Relaxed point defects in SiCGa3N3 (Pmn21)

Each is one defect in a periodic cell, named by the atoms that it adds and removes. Nearby atoms may have rearranged, and its site needn't be the most stable one. Unless it was free, the lattice is the bulk crystal's, which may come from another functional.

One N vacancy (C12Ga36N35Si12, charge -3), loosely relaxed in r2SCAN:
95
Lattice="0 0 -10.295 9.4362 0 -5.1475 0 -10.9287 0" pbc="T T T"
C 6.266 -10.575 -13.64
C 9.427 -10.594 -13.631
N 7.857 -7.746 -13.453
N 6.307 -4.964 -13.454
N 7.814 -2.127 -13.548
Si 7.843 -0.446 -12.962
Ga 6.286 -8.73 -12.873
Ga 4.732 -5.905 -12.828
Ga 7.904 -5.903 -12.818
Ga 6.332 -3.119 -12.813
Ga 9.324 -3.233 -12.63
C 4.711 -0.317 -11.054
C 7.827 -0.249 -11.095
C 1.565 -0.31 -11.031
N 3.153 -8.754 -10.881
N 6.285 -8.721 -10.88
N 1.606 -5.962 -10.92
N 4.75 -5.937 -10.883
N 7.946 -5.912 -10.876
N 3.161 -3.177 -10.857
N 6.34 -3.148 -10.872
Si 3.139 -10.479 -10.352
Si 6.291 -10.46 -10.377
Si 9.427 -10.507 -10.383
Ga 8.127 -2.18 -10.415
Ga 1.573 -7.778 -10.267
Ga 7.893 -7.747 -10.27
Ga 3.162 -4.999 -10.253
Ga 6.358 -4.974 -10.271
Ga 1.547 -2.207 -10.288
Ga 4.757 -2.189 -10.296
Ga 4.721 -7.762 -10.248
C 3.132 -10.617 -8.471
C 6.274 -10.589 -8.487
C 9.431 -10.606 -8.485
N 0.014 -5.048 -8.415
N 1.577 -7.765 -8.33
N 7.858 -7.751 -8.321
N 4.704 -7.74 -8.302
N 3.15 -4.974 -8.316
N 6.285 -4.975 -8.322
N 9.431 -4.982 -8.326
N 1.517 -2.202 -8.299
N 4.693 -2.174 -8.309
N 7.819 -2.158 -8.274
Si 1.543 -0.496 -7.772
Si 4.711 -0.464 -7.792
Si 7.848 -0.461 -7.8
Ga 3.135 -8.756 -7.726
Ga 0 -8.745 -7.73
Ga 6.286 -8.734 -7.74
Ga 9.428 -8.746 -7.742
Ga 1.569 -5.928 -7.69
Ga 4.717 -5.909 -7.674
Ga 7.874 -5.914 -7.715
Ga 3.094 -3.138 -7.655
Ga 6.277 -3.139 -7.693
Ga 9.427 -3.135 -7.733
C 1.559 -0.386 -5.899
C 4.724 -0.348 -5.909
C 7.86 -0.305 -5.916
N 1.681 -6.078 -5.771
N 7.857 -5.97 -5.766
N 9.426 -3.189 -5.77
N 0.01 -8.767 -5.738
N 3.165 -8.816 -5.737
N 6.288 -8.753 -5.742
N 9.431 -8.748 -5.743
N 4.739 -5.961 -5.731
N 3.135 -3.173 -5.726
N 6.279 -3.199 -5.749
Si 3.128 -10.539 -5.222
Si 6.282 -10.476 -5.225
Si 9.43 -10.469 -5.213
Ga 0.225 -4.778 -5.242
Ga 4.7 -2.211 -5.154
Ga 7.857 -2.19 -5.19
Ga 1.594 -7.835 -5.11
Ga 4.706 -7.791 -5.112
Ga 7.86 -7.776 -5.104
Ga 3.137 -4.995 -5.123
Ga 6.306 -5.007 -5.105
Ga 1.282 -2.39 -5.063
C 3.14 -10.601 -3.328
N 1.575 -7.759 -3.161
N 4.713 -7.731 -3.163
N 3.161 -4.967 -3.165
N 4.723 -2.172 -3.151
N 1.613 -2.152 -3.033
Ga 3.15 -8.741 -2.584
Ga 1.567 -5.912 -2.573
Si 1.574 -0.457 -2.619
Si 4.712 -0.453 -2.645
Ga 3.156 -3.139 -2.51
Ga 0.009 -5.014 -0.012

One N vacancy (C12Ga36N35Si12, charge +1), relaxed in r2SCAN:
95
Lattice="0 0 -10.295 9.4362 0 -5.1475 0 -10.9287 0" pbc="T T T"
C 6.295 -10.604 -13.635
N 7.866 -7.742 -13.462
N 6.289 -4.975 -13.466
N 7.87 -2.18 -13.438
Si 7.869 -0.447 -12.95
Ga 6.293 -8.738 -12.886
Ga 4.719 -5.929 -12.832
Ga 7.854 -5.926 -12.835
Ga 6.284 -3.154 -12.834
C 1.575 -0.342 -11.059
C 4.724 -0.332 -11.06
C 7.879 -0.336 -11.063
N 3.148 -8.759 -10.889
N 6.307 -8.758 -10.891
N 1.568 -5.954 -10.888
N 4.723 -5.966 -10.89
N 7.871 -5.934 -10.891
N 3.152 -3.188 -10.881
N 6.311 -3.198 -10.888
Si 3.148 -10.48 -10.373
Si 6.289 -10.478 -10.366
Ga 1.575 -7.788 -10.259
Ga 4.723 -7.796 -10.257
Ga 7.872 -7.778 -10.252
Ga 3.151 -5.017 -10.261
Ga 1.574 -2.199 -10.303
Ga 4.723 -2.189 -10.306
Ga 7.848 -2.185 -10.306
Ga 0.003 -5.008 -10.246
Ga 6.284 -5.019 -10.25
C 0.002 -10.599 -8.489
C 3.145 -10.604 -8.486
C 6.293 -10.6 -8.485
N 1.575 -7.741 -8.314
N 4.72 -7.748 -8.315
N 7.868 -7.736 -8.312
N 0 -4.966 -8.285
N 3.148 -4.975 -8.317
N 6.29 -4.973 -8.311
N 1.568 -2.182 -8.287
N 4.72 -2.178 -8.313
N 7.875 -2.181 -8.328
Si 4.719 -0.454 -7.797
Si 1.572 -0.447 -7.801
Si 7.867 -0.448 -7.801
Ga 0.003 -8.733 -7.739
Ga 3.147 -8.738 -7.739
Ga 6.294 -8.734 -7.736
Ga 1.583 -5.925 -7.687
Ga 4.718 -5.929 -7.685
Ga 7.865 -5.915 -7.687
Ga 3.154 -3.154 -7.687
Ga 0 -3.145 -7.673
Ga 6.29 -3.149 -7.682
C 1.561 -0.336 -5.915
C 4.716 -0.332 -5.912
C 7.865 -0.342 -5.913
N 0.002 -8.75 -5.743
N 3.135 -8.757 -5.742
N 6.295 -8.758 -5.743
N 4.717 -5.965 -5.742
N 7.873 -5.954 -5.74
N 1.569 -5.936 -5.743
N 3.128 -3.195 -5.74
N 6.287 -3.188 -5.738
Si 0.002 -10.464 -5.218
Si 3.151 -10.477 -5.218
Si 6.294 -10.479 -5.227
Ga 1.591 -2.184 -5.157
Ga 4.716 -2.188 -5.157
Ga 7.864 -2.199 -5.157
Ga 1.568 -7.779 -5.103
Ga 4.72 -7.795 -5.11
Ga 7.867 -7.788 -5.111
Ga 0.001 -4.992 -5.123
Ga 3.155 -5.017 -5.101
Ga 6.29 -5.016 -5.114
C 0.002 -10.594 -3.338
C 3.147 -10.6 -3.336
N 1.573 -7.737 -3.165
N 4.72 -7.748 -3.168
N 3.148 -4.972 -3.163
N 0.002 -4.949 -3.19
N 1.565 -2.181 -3.179
N 4.719 -2.176 -3.166
Si 1.573 -0.447 -2.653
Ga 0.002 -8.731 -2.584
Ga 3.147 -8.734 -2.588
Si 4.722 -0.453 -2.649
Ga 1.575 -5.917 -2.54
Ga 0.001 -3.141 -2.516
Ga 3.15 -3.148 -2.533
N 0.003 -8.759 -0.593
N 0.002 -3.19 -0.583
Si 0.002 -10.48 -0.08

One N vacancy (C12Ga36N35Si12, charge -1), loosely relaxed in r2SCAN:
95
Lattice="0 0 -10.295 9.4362 0 -5.1475 0 -10.9287 0" pbc="T T T"
Ga 9.425 -4.791 -15.259
C 6.28 -10.597 -13.642
N 7.85 -7.811 -13.462
N 7.829 -2.134 -13.495
N 6.431 -5.015 -13.414
Ga 9.428 -3.239 -13.103
Si 7.86 -0.444 -12.96
Ga 6.28 -8.744 -12.876
Ga 8.129 -6.012 -12.757
Ga 4.786 -5.915 -12.801
Ga 6.319 -3.167 -12.841
C 1.58 -0.302 -11.087
C 4.716 -0.332 -11.067
C 7.863 -0.33 -11.074
N 9.434 -3.245 -11.037
N 6.285 -8.76 -10.876
N 3.145 -8.739 -10.882
N 4.695 -5.947 -10.854
N 3.141 -3.183 -10.882
N 6.28 -3.198 -10.893
N 7.836 -5.977 -10.807
N 1.506 -5.908 -10.825
Si 3.146 -10.464 -10.378
Si 6.287 -10.482 -10.376
Ga 7.879 -2.22 -10.387
Ga 1.582 -2.154 -10.337
Ga 4.718 -2.196 -10.311
Ga 1.562 -7.761 -10.241
Ga 4.715 -7.778 -10.24
Ga 7.859 -7.799 -10.224
Ga 3.102 -5.008 -10.216
Ga 6.279 -5.015 -10.23
C -0.001 -10.615 -8.503
C 3.154 -10.605 -8.495
C 6.283 -10.596 -8.493
N 7.851 -2.168 -8.375
N 1.591 -7.818 -8.312
N 4.715 -7.737 -8.298
N 7.863 -7.736 -8.277
N 3.004 -5.016 -8.266
N 6.256 -4.98 -8.28
N 9.435 -4.952 -8.318
N 4.709 -2.19 -8.314
N 1.599 -2.142 -8.346
Si 4.714 -0.464 -7.805
Si 7.859 -0.45 -7.824
Si 1.572 -0.45 -7.813
Ga 0 -8.768 -7.74
Ga 3.157 -8.752 -7.728
Ga 6.286 -8.73 -7.725
Ga 9.434 -8.737 -7.718
Ga 4.649 -5.916 -7.654
Ga 3.115 -3.169 -7.69
Ga 6.291 -3.146 -7.686
Ga 1.32 -6.021 -7.602
Ga 7.871 -5.898 -7.644
C 1.572 -0.332 -5.927
C 4.719 -0.333 -5.919
C 7.854 -0.302 -5.939
N -0.001 -8.761 -5.731
N 3.15 -8.763 -5.728
N 6.289 -8.738 -5.736
N 1.604 -5.982 -5.651
N 4.739 -5.948 -5.708
N 7.922 -5.913 -5.687
N 3.154 -3.2 -5.742
N 6.295 -3.184 -5.739
Si -0.001 -10.483 -5.234
Si 3.148 -10.484 -5.227
Si 6.288 -10.462 -5.231
Ga 1.554 -2.221 -5.239
Ga 4.718 -2.197 -5.164
Ga 7.854 -2.154 -5.19
Ga 1.576 -7.802 -5.072
Ga 4.717 -7.778 -5.093
Ga 7.872 -7.762 -5.098
Ga 0.001 -5.028 -5.113
Ga 3.157 -5.017 -5.075
Ga 6.33 -5.008 -5.07
C -0.001 -10.595 -3.351
C 3.152 -10.595 -3.344
N 1.585 -2.167 -3.227
N 4.725 -2.188 -3.167
N 1.57 -7.735 -3.124
N 4.718 -7.735 -3.149
N 3.178 -4.978 -3.123
Si 1.576 -0.45 -2.676
Si 4.722 -0.462 -2.657
Ga 3.148 -8.729 -2.575
Ga 0 -3.11 -2.598
Ga 1.56 -5.898 -2.49
Ga 3.145 -3.143 -2.535
N 0.001 -3.057 -0.707
N 0 -8.747 -0.589
Si -0.001 -10.467 -0.09

One N vacancy (C12Ga36N35Si12, charge -2, atomic moments summing to 0.6 μB), loosely relaxed in r2SCAN:
95
Lattice="0 0 -10.295 9.4362 0 -5.1475 0 -10.9287 0" pbc="T T T"
Ga 9.347 -4.853 -15.206
C 6.283 -10.617 -13.639
N 7.83 -7.839 -13.473
N 7.873 -2.159 -13.475
N 6.383 -5.012 -13.429
Si 7.875 -0.462 -12.955
Ga 6.274 -8.76 -12.88
Ga 8.143 -5.994 -12.865
Ga 4.77 -5.917 -12.808
Ga 6.336 -3.17 -12.847
C 1.579 -0.307 -11.077
C 4.715 -0.33 -11.061
C 7.863 -0.325 -11.069
N 9.429 -3.211 -10.968
N 6.28 -8.761 -10.88
N 3.138 -8.737 -10.876
N 4.689 -5.952 -10.865
N 7.839 -5.966 -10.864
N 3.142 -3.181 -10.882
N 6.279 -3.186 -10.897
N 1.493 -5.906 -10.822
Si 3.145 -10.461 -10.37
Si 6.29 -10.48 -10.373
Ga 7.877 -2.211 -10.367
Ga 7.86 -7.782 -10.26
Ga 6.283 -5.013 -10.262
Ga 1.571 -2.17 -10.325
Ga 4.715 -2.198 -10.307
Ga 4.713 -7.776 -10.24
Ga 1.553 -7.748 -10.227
Ga 3.097 -5.009 -10.219
C 0.006 -10.602 -8.495
C 3.162 -10.577 -8.486
C 6.287 -10.597 -8.489
N 7.849 -2.166 -8.357
N 1.587 -7.762 -8.297
N 4.723 -7.734 -8.299
N 7.862 -7.746 -8.313
N 3.066 -5.005 -8.279
N 6.26 -4.97 -8.312
N 9.429 -4.958 -8.329
N 4.716 -2.18 -8.311
N 1.633 -2.105 -8.347
Ga 0.09 -3.307 -7.9
Si 4.714 -0.457 -7.802
Si 7.861 -0.456 -7.812
Si 1.584 -0.433 -7.809
Ga 0.006 -8.742 -7.744
Ga 3.147 -8.72 -7.726
Ga 6.289 -8.73 -7.732
Ga 9.428 -8.736 -7.722
Ga 4.671 -5.909 -7.663
Ga 7.858 -5.908 -7.685
Ga 3.117 -3.168 -7.691
Ga 6.292 -3.147 -7.686
Ga 9.435 -3.124 -7.734
Ga 1.31 -5.9 -7.594
C 1.574 -0.326 -5.92
C 4.717 -0.337 -5.915
C 7.858 -0.313 -5.926
N 7.863 -5.956 -5.762
N 0.003 -8.759 -5.733
N 3.15 -8.764 -5.725
N 6.282 -8.756 -5.741
N 9.434 -8.751 -5.738
N 4.731 -5.952 -5.715
N 3.154 -3.199 -5.737
N 6.296 -3.188 -5.739
N 1.61 -5.984 -5.63
Si 0 -10.478 -5.231
Si 3.148 -10.482 -5.224
Si 6.288 -10.475 -5.227
Ga 1.557 -2.215 -5.22
Ga 4.72 -2.203 -5.163
Ga 7.873 -2.18 -5.169
Ga 1.577 -7.796 -5.071
Ga 4.717 -7.78 -5.097
Ga 7.862 -7.769 -5.106
Ga 0.001 -5.022 -5.132
Ga 3.153 -5.019 -5.072
Ga 6.327 -5.018 -5.081
C 0 -10.598 -3.345
C 3.152 -10.598 -3.338
N 4.712 -7.744 -3.152
N 1.588 -2.167 -3.209
N 4.727 -2.191 -3.165
N 1.566 -7.741 -3.119
N 3.163 -4.98 -3.119
Si 1.576 -0.454 -2.665
Si 4.723 -0.469 -2.653
Ga 3.142 -8.73 -2.57
Ga 1.545 -5.897 -2.485
Ga 3.148 -3.148 -2.53
N 0.004 -3.095 -0.693
Si 0 -10.468 -0.082

One C vacancy (C11Ga36N36Si12, charge +4), loosely relaxed in r2SCAN:
95
Lattice="0 0 -10.295 9.4362 0 -5.1475 0 -10.9287 0" pbc="T T T"
C 6.262 -10.58 -13.639
N 7.851 -7.752 -13.472
N 6.278 -4.983 -13.476
N 9.435 -4.962 -13.458
N 7.874 -2.155 -13.466
Ga 6.267 -8.716 -12.861
Ga 4.702 -5.926 -12.829
Ga 7.845 -5.875 -12.826
Ga 6.233 -3.2 -12.822
Ga 9.435 -3.156 -12.801
Si 7.498 -0.634 -12.787
C 1.592 -0.343 -11.069
C 4.712 -0.333 -11.055
C 7.855 -0.335 -11.045
N 3.145 -8.76 -10.88
N 6.285 -8.751 -10.886
N 1.57 -5.954 -10.881
N 4.717 -5.956 -10.893
N 7.862 -5.959 -10.893
N 3.141 -3.179 -10.882
N 6.287 -3.188 -10.892
Si 3.157 -10.463 -10.383
Si 6.256 -10.444 -10.356
Ga 1.593 -7.769 -10.277
Ga 4.71 -7.766 -10.252
Ga -0.001 -5.01 -10.255
Ga 3.15 -5.01 -10.271
Ga 6.281 -5.016 -10.252
Ga 7.862 -2.25 -10.286
Ga 1.571 -2.211 -10.325
Ga 4.714 -2.203 -10.305
Ga 7.817 -7.757 -10.228
Ga 9.435 -5.024 -10.246
C 3.174 -10.578 -8.49
C 6.295 -10.586 -8.485
N 1.589 -7.75 -8.325
N 4.72 -7.746 -8.314
N 7.849 -7.727 -8.304
N 3.156 -4.984 -8.33
N 6.291 -4.971 -8.315
N 1.562 -2.157 -8.316
N 4.726 -2.17 -8.312
N 7.864 -2.182 -8.317
Si 4.771 -0.471 -7.78
Si 7.848 -0.478 -7.847
Ga 3.172 -8.715 -7.712
Ga 6.287 -8.719 -7.725
Ga 1.59 -5.874 -7.679
Ga 4.733 -5.926 -7.68
Ga 7.863 -5.9 -7.672
Ga 3.202 -3.2 -7.675
Ga 6.294 -3.163 -7.675
Ga 0.003 -8.344 -7.562
Si 1.941 -0.634 -7.638
C 1.582 -0.334 -5.898
C 4.727 -0.333 -5.907
C 7.848 -0.343 -5.92
N 6.295 -8.759 -5.733
N 0.001 -8.748 -5.706
N 3.155 -8.749 -5.738
N 1.573 -5.957 -5.746
N 4.721 -5.956 -5.744
N 7.867 -5.955 -5.733
N -0.001 -3.192 -5.732
N 3.149 -3.187 -5.745
N 6.295 -3.179 -5.733
Si -0.001 -10.472 -5.236
Si 6.284 -10.462 -5.236
Si 3.185 -10.443 -5.211
Ga 4.721 -2.204 -5.158
Ga 7.866 -2.212 -5.179
Ga 1.62 -7.755 -5.082
Ga 4.729 -7.766 -5.105
Ga 7.847 -7.77 -5.129
Ga 3.155 -5.016 -5.104
Ga 6.287 -5.01 -5.122
Ga 1.573 -2.25 -5.141
C 0.001 -10.596 -3.338
C 3.14 -10.586 -3.342
N 1.589 -7.727 -3.159
N 4.718 -7.746 -3.166
N -0.001 -4.972 -3.163
N 3.144 -4.971 -3.168
N 1.572 -2.181 -3.171
N 4.71 -2.17 -3.166
Ga 0.002 -8.67 -2.681
Si 1.593 -0.478 -2.697
Ga 3.151 -8.719 -2.578
Si 4.667 -0.471 -2.635
Ga 1.573 -5.899 -2.526
Ga 0.001 -3.16 -2.529
Ga 3.143 -3.163 -2.529
Si 0.002 -10.443 -0.601
N 0.002 -8.739 -0.595
N 0.001 -3.179 -0.582

One C vacancy (C11Ga36N36Si12, charge -4), loosely relaxed in r2SCAN:
95
Lattice="0 0 -10.295 9.4362 0 -5.1475 0 -10.9287 0" pbc="T T T"
C 6.257 -10.608 -13.636
N 7.843 -7.704 -13.485
N 6.269 -4.958 -13.45
N 7.84 -2.188 -13.457
Si 8.074 -0.306 -12.995
Ga 6.345 -8.76 -12.909
Ga 4.72 -5.932 -12.833
Ga 7.869 -5.931 -12.848
Ga 6.296 -3.113 -12.827
C 1.595 -0.33 -11.078
C 4.725 -0.332 -11.061
C 7.855 -0.344 -11.023
N 3.147 -8.755 -10.895
N 6.29 -8.761 -10.896
N 4.714 -5.966 -10.884
N 7.861 -5.95 -10.89
N 1.575 -5.94 -10.893
N 3.148 -3.186 -10.875
N 6.282 -3.192 -10.875
Si 3.143 -10.487 -10.358
Si 6.309 -10.493 -10.375
Si 9.434 -10.468 -10.367
Ga 4.717 -7.809 -10.253
Ga 7.88 -7.804 -10.282
Ga 6.29 -5.013 -10.26
Ga 9.434 -5.001 -10.269
Ga 4.717 -2.179 -10.3
Ga 7.86 -2.171 -10.312
Ga 1.565 -2.145 -10.274
Ga 1.545 -7.803 -10.245
Ga 0 -4.995 -10.247
Ga 3.142 -5.006 -10.242
Si 0.004 -10.465 -10.138
C 3.181 -10.607 -8.492
C 6.303 -10.595 -8.485
N 1.599 -7.694 -8.337
N 4.722 -7.744 -8.311
N 7.844 -7.731 -8.327
N 6.291 -4.966 -8.311
N -0.001 -4.948 -8.306
N 3.165 -4.95 -8.303
N 1.588 -2.177 -8.311
N 4.738 -2.167 -8.306
N 7.869 -2.184 -8.305
Ga 0.001 -9.179 -7.941
Si 1.357 -0.296 -7.853
Ga 3.093 -8.757 -7.763
Si 4.718 -0.432 -7.802
Si 7.872 -0.447 -7.779
Ga 6.291 -8.745 -7.735
Ga 1.568 -5.924 -7.699
Ga 4.714 -5.929 -7.687
Ga 7.864 -5.928 -7.682
Ga -0.001 -3.083 -7.698
Ga 3.136 -3.106 -7.682
Ga 6.298 -3.133 -7.666
C 1.576 -0.34 -5.876
C 4.714 -0.33 -5.913
C 7.85 -0.329 -5.927
N 3.148 -8.76 -5.749
N 6.293 -8.756 -5.748
N 4.721 -5.965 -5.738
N 1.576 -5.948 -5.742
N 7.862 -5.942 -5.744
N 0 -3.182 -5.737
N 3.153 -3.19 -5.731
N 6.289 -3.186 -5.727
N 0 -8.748 -5.648
Si 3.126 -10.491 -5.229
Si 6.3 -10.489 -5.21
Ga 1.574 -2.168 -5.166
Ga 4.718 -2.178 -5.154
Ga 1.556 -7.803 -5.137
Ga 4.722 -7.808 -5.107
Ga 7.896 -7.807 -5.1
Ga 3.147 -5.01 -5.112
Ga 6.295 -5.007 -5.095
Ga 7.872 -2.148 -5.122
C 0.001 -10.614 -3.325
C 3.136 -10.592 -3.34
N 1.595 -7.728 -3.182
N 4.718 -7.747 -3.164
N 0 -4.968 -3.17
N 3.145 -4.966 -3.164
N 1.57 -2.184 -3.16
N 4.698 -2.169 -3.159
Si 4.72 -0.433 -2.652
Ga 0.004 -8.743 -2.611
Ga 3.147 -8.743 -2.587
Si 1.57 -0.445 -2.633
Ga 1.572 -5.926 -2.536
Ga 0.002 -3.135 -2.519
Ga 3.139 -3.134 -2.519
N 0.005 -8.704 -0.683
N 0.001 -3.177 -0.585

One C vacancy (C11Ga36N36Si12, charge +2), loosely relaxed in r2SCAN:
95
Lattice="0 0 -10.295 9.4362 0 -5.1475 0 -10.9287 0" pbc="T T T"
Ga 9.435 -5.009 -15.406
C 6.272 -10.579 -13.634
N 7.878 -7.782 -13.469
N 6.304 -4.978 -13.465
N 7.884 -2.138 -13.461
Ga 6.277 -8.715 -12.874
Si 7.706 -0.5 -12.868
Ga 4.715 -5.91 -12.831
Ga 7.875 -5.933 -12.832
Ga 6.276 -3.163 -12.822
Ga 9.435 -3.151 -12.81
C 4.719 -0.33 -11.052
C 1.583 -0.327 -11.038
C 7.864 -0.33 -11.041
N 3.152 -8.751 -10.891
N 6.289 -8.751 -10.887
N 1.571 -5.953 -10.889
N 7.864 -5.961 -10.895
N 4.717 -5.949 -10.89
N 3.142 -3.178 -10.879
N 6.293 -3.183 -10.886
Si 3.162 -10.458 -10.374
Si 6.275 -10.456 -10.36
Ga 1.592 -7.77 -10.265
Ga 4.72 -7.768 -10.257
Ga 7.862 -7.78 -10.268
Ga 3.145 -5.007 -10.261
Ga 6.291 -5.012 -10.259
Ga 9.434 -5.02 -10.254
Ga 1.57 -2.202 -10.313
Ga 4.718 -2.197 -10.304
Ga 7.863 -2.217 -10.292
C 3.166 -10.578 -8.488
C 6.295 -10.592 -8.481
N 1.561 -7.782 -8.323
N 4.719 -7.732 -8.315
N 7.862 -7.735 -8.323
N -0.001 -4.966 -8.315
N 3.129 -4.98 -8.318
N 6.289 -4.965 -8.316
N 4.715 -2.171 -8.31
N 7.863 -2.166 -8.304
N 1.551 -2.14 -8.313
Si 4.738 -0.462 -7.785
Si 7.862 -0.452 -7.813
Ga 0.001 -8.78 -7.744
Ga 3.162 -8.715 -7.727
Ga 6.291 -8.719 -7.738
Ga 1.559 -5.933 -7.683
Ga 4.718 -5.91 -7.683
Ga 7.863 -5.91 -7.686
Ga 3.16 -3.165 -7.675
Ga 6.29 -3.149 -7.675
Si 1.736 -0.505 -7.719
C 1.576 -0.333 -5.894
C 4.72 -0.33 -5.905
C 7.858 -0.327 -5.893
N 0.002 -8.779 -5.757
N 3.152 -8.751 -5.74
N 6.29 -8.751 -5.743
N 1.571 -5.96 -5.746
N 7.864 -5.953 -5.742
N 4.719 -5.949 -5.742
N -0.001 -3.189 -5.73
N 3.144 -3.184 -5.738
N 6.294 -3.177 -5.731
Si 0.001 -10.475 -5.213
Si 3.164 -10.457 -5.213
Si 6.277 -10.458 -5.226
Ga 4.718 -2.196 -5.156
Ga 7.867 -2.201 -5.167
Ga 1.578 -7.78 -5.122
Ga 4.721 -7.768 -5.11
Ga 7.849 -7.769 -5.116
Ga 3.144 -5.013 -5.11
Ga 6.29 -5.006 -5.114
Ga 1.572 -2.219 -5.146
C 0.001 -10.592 -3.333
C 3.144 -10.592 -3.326
N 1.577 -7.737 -3.178
N 4.72 -7.732 -3.169
N 0 -4.966 -3.166
N 3.144 -4.965 -3.168
N 1.572 -2.166 -3.157
N 4.72 -2.17 -3.161
Si 1.573 -0.453 -2.663
Ga 0.002 -8.704 -2.635
Ga 3.15 -8.719 -2.591
Si 4.697 -0.461 -2.636
Ga 1.572 -5.913 -2.539
Ga 0 -3.149 -2.53
Ga 3.146 -3.149 -2.529
N 0.002 -8.733 -0.599
N 0.001 -3.18 -0.585
Si 0.002 -10.44 -0.287

One C vacancy (C11Ga36N36Si12, charge -2), loosely relaxed in r2SCAN:
95
Lattice="0 0 -10.295 9.4362 0 -5.1475 0 -10.9287 0" pbc="T T T"
Si 9.42 -10.655 -15.367
C 6.187 -10.562 -13.665
N 7.874 -2.079 -13.476
N 7.877 -7.73 -13.44
N 6.298 -4.944 -13.449
Si 7.881 -0.218 -13.07
Ga 6.305 -8.718 -12.892
Ga 9.427 -9.027 -12.846
Ga 4.724 -5.904 -12.826
Ga 7.878 -5.922 -12.825
Ga 6.321 -3.089 -12.842
C 1.607 -0.357 -11.098
C 4.727 -0.334 -11.084
C 7.874 -0.316 -11.09
N 3.148 -8.755 -10.896
N 6.291 -8.745 -10.888
N 1.564 -5.981 -10.87
N 4.718 -5.957 -10.881
N 7.864 -5.954 -10.872
N 3.15 -3.204 -10.884
N 6.293 -3.184 -10.897
Si 3.159 -10.483 -10.387
Si 6.307 -10.479 -10.4
Ga 4.716 -7.793 -10.254
Ga 6.293 -5.002 -10.259
Ga 1.578 -2.179 -10.3
Ga 4.721 -2.188 -10.319
Ga 7.866 -2.165 -10.338
Ga 1.552 -7.829 -10.217
Ga 7.874 -7.791 -10.237
Ga 0 -5.009 -10.239
Ga 3.137 -5.021 -10.243
C 3.25 -10.566 -8.516
C 6.316 -10.599 -8.515
N 7.875 -7.754 -8.278
N 1.551 -7.746 -8.292
N 4.726 -7.723 -8.311
N 3.135 -4.953 -8.301
N 6.296 -4.975 -8.311
N 0 -4.924 -8.297
N 4.731 -2.177 -8.324
N 7.867 -2.19 -8.333
N 1.574 -2.092 -8.323
Si 1.571 -0.242 -7.897
Si 7.865 -0.466 -7.814
Si 4.75 -0.448 -7.821
Ga 9.435 -8.795 -7.67
Ga 3.133 -8.722 -7.743
Ga 6.291 -8.744 -7.737
Ga 1.553 -5.931 -7.678
Ga 4.712 -5.907 -7.679
Ga 7.868 -5.931 -7.667
Ga 0.003 -3.06 -7.698
Ga 3.122 -3.098 -7.692
Ga 6.298 -3.144 -7.682
C 7.823 -0.36 -5.963
C 1.571 -0.322 -5.924
C 4.709 -0.333 -5.937
N 6.291 -8.756 -5.75
N 3.147 -8.747 -5.738
N 1.572 -5.956 -5.724
N 4.72 -5.958 -5.733
N 7.872 -5.977 -5.725
N 0.003 -3.178 -5.749
N 3.148 -3.187 -5.746
N 6.29 -3.203 -5.738
N 9.433 -8.856 -5.639
N 0.001 -8.739 -5.648
Si 0.004 -10.468 -5.22
Si 3.132 -10.48 -5.245
Si 6.275 -10.483 -5.243
Ga 1.578 -2.169 -5.182
Ga 4.72 -2.189 -5.172
Ga 7.861 -2.179 -5.156
Ga 1.562 -7.792 -5.088
Ga 4.722 -7.793 -5.107
Ga 7.881 -7.825 -5.067
Ga 0 -4.996 -5.111
Ga 3.143 -5.005 -5.11
Ga 6.299 -5.019 -5.096
C 3.122 -10.598 -3.358
C 0 -10.628 -3.335
N 4.708 -7.721 -3.163
N 0 -4.976 -3.161
N 3.138 -4.975 -3.162
N 1.574 -2.19 -3.181
N 4.708 -2.174 -3.178
N 1.559 -7.755 -3.129
Si 1.571 -0.465 -2.66
Si 4.688 -0.446 -2.671
Ga 3.146 -8.742 -2.589
Ga 1.568 -5.933 -2.518
Ga 0.003 -3.143 -2.536
Ga 3.144 -3.145 -2.533
N 0.002 -3.193 -0.594
